Relaxed surfaces of Fe6Ga5 (C2/m)

Miller indices refer to the conventional cell with roughly a = 10.0 Å, b = 7.9 Å, c = 7.7 Å, beta = 108.4°. A slab's termination, or an adsorbate's site, needn't be the most stable one. Unless it was free, the lattice is the bulk crystal's, which may come from another functional.

A (40-3) slab with C added as an adsorbate (1 C, 60 Fe and 50 Ga atoms, net moment 136.4 μB), relaxed in RPBE with the first 64 atoms held:
111
Lattice="7.9877 0 0 -3.9938 18.1059 0 0 0 23.5023" pbc="T T F"
Ga 0 1.953 5.74
Ga 3.993 1.372 5.963
Ga 0 13.291 5.991
Ga 1.598 6.377 6.169
Ga 6.389 6.376 6.168
Ga 3.994 4.753 6.285
Ga -2.343 11.85 6.283
Ga 2.343 11.85 6.282
Fe 1.646 0.144 6.396
Fe 6.341 0.143 6.396
Fe -1.891 9.057 6.425
Fe 1.891 9.058 6.424
Fe -1.701 15.158 6.357
Fe 1.701 15.158 6.357
Ga 3.994 16.289 6.411
Fe 0 4.483 6.519
Fe 3.994 13.727 6.514
Ga 0 16.972 6.519
Fe 2.164 2.901 6.641
Fe 5.825 2.901 6.641
Fe 3.994 7.327 6.561
Fe 0 10.788 6.685
Ga 3.994 9.541 7.694
Ga 0 8.777 8.106
Fe -0.001 0.226 8.301
Fe 1.807 4.718 8.291
Fe 6.18 4.717 8.291
Fe 0 14.965 8.268
Fe -2.027 16.644 8.32
Fe 2.027 16.643 8.32
Ga 0 2.872 8.381
Fe 3.994 3.187 8.398
Fe 2.332 7.604 8.392
Fe 5.656 7.603 8.393
Fe 3.994 12.062 8.394
Ga -2.417 14.002 8.438
Ga 2.417 14.002 8.437
Ga 2.429 1.158 8.544
Ga 5.558 1.158 8.544
Fe -1.837 10.502 8.555
Fe 1.837 10.501 8.555
Ga 0 12.392 8.632
Ga 3.993 5.746 8.938
Ga 0 6.356 8.861
Ga 0 16.995 9.819
Ga 3.994 16.356 9.965
Ga 3.993 10.53 10.334
Ga 2.408 3.462 10.448
Ga 5.581 3.462 10.449
Fe -2.163 12.328 10.355
Fe 2.162 12.328 10.354
Fe 3.994 1.493 10.511
Fe 0.001 4.394 10.541
Fe 1.997 6.11 10.501
Fe 5.991 6.11 10.501
Fe 3.993 7.826 10.461
Fe 0 10.728 10.491
Fe -1.654 15.163 10.502
Fe 1.654 15.163 10.501
Ga -1.587 8.759 10.553
Ga 1.586 8.758 10.554
Fe -2.162 17.998 10.648
Fe 2.163 17.998 10.648
Ga 0.001 1.69 10.668
Ga 3.993 13.969 11.033
Ga 0 13.33 11.179
Ga 0 6.469 12.075
Ga 3.993 5.865 12.161
Ga -0.001 17.963 12.399
Fe 2.122 1.693 12.466
Fe 5.863 1.693 12.466
Ga -1.564 11.058 12.461
Ga 1.564 11.061 12.457
Fe -0.001 0.158 12.619
Fe 1.663 4.611 12.616
Fe 6.323 4.614 12.62
Fe 0.001 9.031 12.606
Ga 3.995 9.364 12.626
Ga -2.415 16.319 12.562
Ga 2.416 16.318 12.56
Ga 3.993 3.367 12.723
Fe 2.191 7.517 12.704
Fe 5.797 7.517 12.702
Fe 3.995 11.996 12.697
Fe -2.029 13.68 12.676
Fe 2.027 13.68 12.676
Fe -0.001 15.363 12.723
Ga -0.002 2.664 13.437
Fe 3.992 1.401 14.41
Fe -1.826 9.31 14.375
Fe 1.824 9.326 14.366
Fe 0.001 4.912 14.471
Fe 3.992 7.742 14.464
Ga 0.001 13.346 14.465
Fe 3.993 16.58 14.476
Fe 2.201 3.216 14.578
Fe 5.782 3.218 14.576
Fe -2.346 12.079 14.605
Fe 2.343 12.075 14.606
Ga 3.993 14.026 14.594
Fe -1.706 15.151 14.646
Fe 1.705 15.154 14.645
Ga 1.671 0.339 14.689
Ga 6.309 0.332 14.685
Ga 0.01 7.472 14.731
Ga 5.586 5.87 14.849
Ga 2.404 5.865 14.85
C 3.992 3.174 15.039
Ga -0.004 17 15.028
Ga -0.004 10.85 15.051
Ga 3.993 10.269 15.264

A (40-3) slab with O added as an adsorbate (60 Fe, 50 Ga and 1 O atoms, net moment 137.8 μB), relaxed in RPBE with the first 64 atoms held:
111
Lattice="7.9877 0 0 -3.9938 18.1059 0 0 0 23.5023" pbc="T T F"
Ga 0 1.953 5.74
Ga 3.993 1.372 5.963
Ga 0 13.291 5.991
Ga 1.598 6.377 6.169
Ga 6.389 6.376 6.168
Ga 3.994 4.753 6.285
Ga -2.343 11.85 6.283
Ga 2.343 11.85 6.282
Fe 1.646 0.144 6.396
Fe 6.341 0.143 6.396
Fe -1.891 9.057 6.425
Fe 1.891 9.058 6.424
Fe -1.701 15.158 6.357
Fe 1.701 15.158 6.357
Ga 3.994 16.289 6.411
Fe 0 4.483 6.519
Fe 3.994 13.727 6.514
Ga 0 16.972 6.519
Fe 2.164 2.901 6.641
Fe 5.825 2.901 6.641
Fe 3.994 7.327 6.561
Fe 0 10.788 6.685
Ga 3.994 9.541 7.694
Ga 0 8.777 8.106
Fe -0.001 0.226 8.301
Fe 1.807 4.718 8.291
Fe 6.18 4.717 8.291
Fe 0 14.965 8.268
Fe -2.027 16.644 8.32
Fe 2.027 16.643 8.32
Ga 0 2.872 8.381
Fe 3.994 3.187 8.398
Fe 2.332 7.604 8.392
Fe 5.656 7.603 8.393
Fe 3.994 12.062 8.394
Ga -2.417 14.002 8.438
Ga 2.417 14.002 8.437
Ga 2.429 1.158 8.544
Ga 5.558 1.158 8.544
Fe -1.837 10.502 8.555
Fe 1.837 10.501 8.555
Ga 0 12.392 8.632
Ga 3.993 5.746 8.938
Ga 0 6.356 8.861
Ga 0 16.995 9.819
Ga 3.994 16.356 9.965
Ga 3.993 10.53 10.334
Ga 2.408 3.462 10.448
Ga 5.581 3.462 10.449
Fe -2.163 12.328 10.355
Fe 2.162 12.328 10.354
Fe 3.994 1.493 10.511
Fe 0.001 4.394 10.541
Fe 1.997 6.11 10.501
Fe 5.991 6.11 10.501
Fe 3.993 7.826 10.461
Fe 0 10.728 10.491
Fe -1.654 15.163 10.502
Fe 1.654 15.163 10.501
Ga -1.587 8.759 10.553
Ga 1.586 8.758 10.554
Fe -2.162 17.998 10.648
Fe 2.163 17.998 10.648
Ga 0.001 1.69 10.668
Ga 3.993 13.966 11.032
Ga 0 13.33 11.181
Ga 0 6.464 12.08
Ga 3.994 5.877 12.206
Ga 0 17.95 12.391
Fe 2.116 1.699 12.527
Fe 5.871 1.698 12.527
Ga -1.564 11.057 12.456
Ga 1.565 11.057 12.456
Ga -2.428 16.307 12.544
Ga 2.426 16.307 12.544
Fe -0.001 0.167 12.634
Ga 3.994 3.344 12.645
Fe 1.67 4.611 12.639
Fe 6.318 4.611 12.639
Fe 0 9.031 12.595
Ga 3.994 9.363 12.623
Fe 2.185 7.527 12.683
Fe 5.803 7.527 12.683
Fe 3.994 11.991 12.701
Fe -2.029 13.676 12.676
Fe 2.029 13.676 12.677
Fe 0 15.363 12.723
Ga -0.001 2.674 13.482
Fe 3.993 1.399 14.389
Fe -1.843 9.325 14.359
Fe 1.843 9.323 14.359
Fe 0 4.93 14.477
Fe 3.993 7.757 14.476
Ga 0 13.346 14.462
Fe 3.993 16.53 14.462
Fe 2.21 3.244 14.612
Fe 5.777 3.246 14.612
Fe -2.336 12.069 14.606
Fe 2.336 12.07 14.606
Ga 3.994 14.001 14.6
Fe -1.715 15.156 14.642
Fe 1.715 15.156 14.642
Ga 1.677 0.238 14.689
Ga 6.309 0.237 14.69
Ga -0.001 7.519 14.733
Ga 2.333 5.964 14.858
Ga 5.654 5.964 14.858
Ga 0 10.839 15.036
Ga -0.001 16.987 15.027
Ga 3.993 10.273 15.272
O 3.993 3.046 15.365

A (40-3) slab with O added as an adsorbate (60 Fe, 50 Ga and 1 O atoms, net moment 137.4 μB), relaxed in RPBE with the first 64 atoms held:
111
Lattice="7.9877 0 0 -3.9938 18.1059 0 0 0 23.5023" pbc="T T F"
Ga 0 1.953 5.74
Ga 3.993 1.372 5.963
Ga 0 13.291 5.991
Ga 1.598 6.377 6.169
Ga 6.389 6.376 6.168
Ga 3.994 4.753 6.285
Ga -2.343 11.85 6.283
Ga 2.343 11.85 6.282
Fe 1.646 0.144 6.396
Fe 6.341 0.143 6.396
Fe -1.891 9.057 6.425
Fe 1.891 9.058 6.424
Fe -1.701 15.158 6.357
Fe 1.701 15.158 6.357
Ga 3.994 16.289 6.411
Fe 0 4.483 6.519
Fe 3.994 13.727 6.514
Ga 0 16.972 6.519
Fe 2.164 2.901 6.641
Fe 5.825 2.901 6.641
Fe 3.994 7.327 6.561
Fe 0 10.788 6.685
Ga 3.994 9.541 7.694
Ga 0 8.777 8.106
Fe -0.001 0.226 8.301
Fe 1.807 4.718 8.291
Fe 6.18 4.717 8.291
Fe 0 14.965 8.268
Fe -2.027 16.644 8.32
Fe 2.027 16.643 8.32
Ga 0 2.872 8.381
Fe 3.994 3.187 8.398
Fe 2.332 7.604 8.392
Fe 5.656 7.603 8.393
Fe 3.994 12.062 8.394
Ga -2.417 14.002 8.438
Ga 2.417 14.002 8.437
Ga 2.429 1.158 8.544
Ga 5.558 1.158 8.544
Fe -1.837 10.502 8.555
Fe 1.837 10.501 8.555
Ga 0 12.392 8.632
Ga 3.993 5.746 8.938
Ga 0 6.356 8.861
Ga 0 16.995 9.819
Ga 3.994 16.356 9.965
Ga 3.993 10.53 10.334
Ga 2.408 3.462 10.448
Ga 5.581 3.462 10.449
Fe -2.163 12.328 10.355
Fe 2.162 12.328 10.354
Fe 3.994 1.493 10.511
Fe 0.001 4.394 10.541
Fe 1.997 6.11 10.501
Fe 5.991 6.11 10.501
Fe 3.993 7.826 10.461
Fe 0 10.728 10.491
Fe -1.654 15.163 10.502
Fe 1.654 15.163 10.501
Ga -1.587 8.759 10.553
Ga 1.586 8.758 10.554
Fe -2.162 17.998 10.648
Fe 2.163 17.998 10.648
Ga 0.001 1.69 10.668
Ga 3.989 13.968 11.033
Ga 0.002 13.331 11.181
Ga 3.99 5.858 12.134
Ga -0.002 6.472 12.066
Fe 5.837 1.701 12.406
Ga 0.005 17.988 12.425
Fe 2.167 1.724 12.471
Ga -1.568 11.062 12.456
Ga 1.56 11.066 12.454
Ga 2.44 16.326 12.543
Fe 1.686 4.623 12.605
Fe 6.288 4.646 12.602
Fe -0.002 9.033 12.602
Ga 3.991 9.353 12.623
Ga -2.408 16.352 12.557
Fe -0.016 0.196 12.665
Fe 2.183 7.502 12.711
Fe 5.794 7.508 12.708
Fe 3.987 11.995 12.698
Fe -2.032 13.68 12.664
Fe 2.024 13.7 12.691
Fe -0.001 15.382 12.704
Ga 4.014 3.422 12.932
Ga -0.027 2.735 13.23
Fe -0.017 4.918 14.416
Fe -1.835 9.329 14.354
Fe 1.825 9.328 14.362
Fe 4.016 1.466 14.525
Fe 3.973 7.748 14.484
Ga 0.013 13.372 14.472
Fe 4.043 16.56 14.483
Fe 2.074 3.151 14.552
Fe 5.928 3.25 14.618
Fe -2.342 12.087 14.603
Fe 2.338 12.066 14.601
Ga 3.968 14.017 14.602
Fe -1.744 15.12 14.616
Fe 1.708 15.219 14.644
Ga 1.647 0.404 14.714
Ga -0.011 7.484 14.723
Ga 2.379 5.854 14.83
Ga 5.578 5.869 14.817
Ga 6.353 0.146 14.883
Ga -0.006 10.861 15.034
Ga -0.107 16.97 14.998
Ga 3.994 10.276 15.263
O 5.513 1.733 15.69

A (40-3) slab (60 Fe and 50 Ga atoms, net moment 138.5 μB), relaxed in RPBE with the first 64 atoms held:
110
Lattice="7.9877 0 0 -3.9938 18.1059 0 0 0 23.5023" pbc="T T F"
Ga 0 1.953 5.74
Ga 3.993 1.372 5.963
Ga 0 13.291 5.991
Ga 1.598 6.377 6.169
Ga 6.389 6.376 6.168
Ga 3.994 4.753 6.285
Ga -2.343 11.85 6.283
Ga 2.343 11.85 6.282
Fe 1.646 0.144 6.396
Fe 6.341 0.143 6.396
Fe -1.891 9.057 6.425
Fe 1.891 9.058 6.424
Fe -1.701 15.158 6.357
Fe 1.701 15.158 6.357
Ga 3.994 16.289 6.411
Fe 0 4.483 6.519
Fe 3.994 13.727 6.514
Ga 0 16.972 6.519
Fe 2.164 2.901 6.641
Fe 5.825 2.901 6.641
Fe 3.994 7.327 6.561
Fe 0 10.788 6.685
Ga 3.994 9.541 7.694
Ga 0 8.777 8.106
Fe -0.001 0.226 8.301
Fe 1.807 4.718 8.291
Fe 6.18 4.717 8.291
Fe 0 14.965 8.268
Fe -2.027 16.644 8.32
Fe 2.027 16.643 8.32
Ga 0 2.872 8.381
Fe 3.994 3.187 8.398
Fe 2.332 7.604 8.392
Fe 5.656 7.603 8.393
Fe 3.994 12.062 8.394
Ga -2.417 14.002 8.438
Ga 2.417 14.002 8.437
Ga 2.429 1.158 8.544
Ga 5.558 1.158 8.544
Fe -1.837 10.502 8.555
Fe 1.837 10.501 8.555
Ga 0 12.392 8.632
Ga 3.993 5.746 8.938
Ga 0 6.356 8.861
Ga 0 16.995 9.819
Ga 3.994 16.356 9.965
Ga 3.993 10.53 10.334
Ga 2.408 3.462 10.448
Ga 5.581 3.462 10.449
Fe -2.163 12.328 10.355
Fe 2.162 12.328 10.354
Fe 3.994 1.493 10.511
Fe 0.001 4.394 10.541
Fe 1.997 6.11 10.501
Fe 5.991 6.11 10.501
Fe 3.993 7.826 10.461
Fe 0 10.728 10.491
Fe -1.654 15.163 10.502
Fe 1.654 15.163 10.501
Ga -1.587 8.759 10.553
Ga 1.586 8.758 10.554
Fe -2.162 17.998 10.648
Fe 2.163 17.998 10.648
Ga 0.001 1.69 10.668
Ga 3.993 13.971 11.039
Ga 0 13.328 11.184
Ga 3.994 5.866 12.142
Ga 0 6.477 12.063
Ga 0 17.93 12.368
Fe 2.157 1.713 12.451
Fe 5.829 1.712 12.451
Ga -1.565 11.058 12.459
Ga 1.566 11.058 12.459
Fe -0.001 0.159 12.611
Fe 1.665 4.625 12.611
Fe 6.322 4.625 12.611
Fe 0 9.029 12.607
Ga 3.994 9.349 12.622
Ga -2.414 16.328 12.566
Ga 2.412 16.328 12.566
Fe 2.189 7.504 12.708
Fe 5.799 7.505 12.708
Fe 3.994 11.994 12.7
Fe -2.027 13.683 12.682
Fe 2.027 13.683 12.683
Fe 0 15.359 12.731
Ga 3.994 3.44 12.892
Ga -0.001 2.683 13.293
Fe 3.993 1.433 14.318
Fe 0 4.883 14.448
Fe -1.83 9.315 14.366
Fe 1.829 9.314 14.367
Fe 3.993 7.741 14.488
Ga 0 13.353 14.482
Fe 3.993 16.594 14.487
Fe 2.096 3.165 14.573
Fe 5.89 3.167 14.573
Fe -2.346 12.075 14.606
Fe 2.346 12.076 14.607
Ga 3.994 14.033 14.592
Fe -1.701 15.166 14.646
Fe 1.701 15.166 14.646
Ga 1.647 0.373 14.717
Ga 6.339 0.372 14.718
Ga -0.001 7.458 14.721
Ga 2.388 5.853 14.834
Ga 5.598 5.853 14.835
Ga 0 10.849 15.033
Ga -0.001 17.038 15.003
Ga 3.993 10.268 15.264
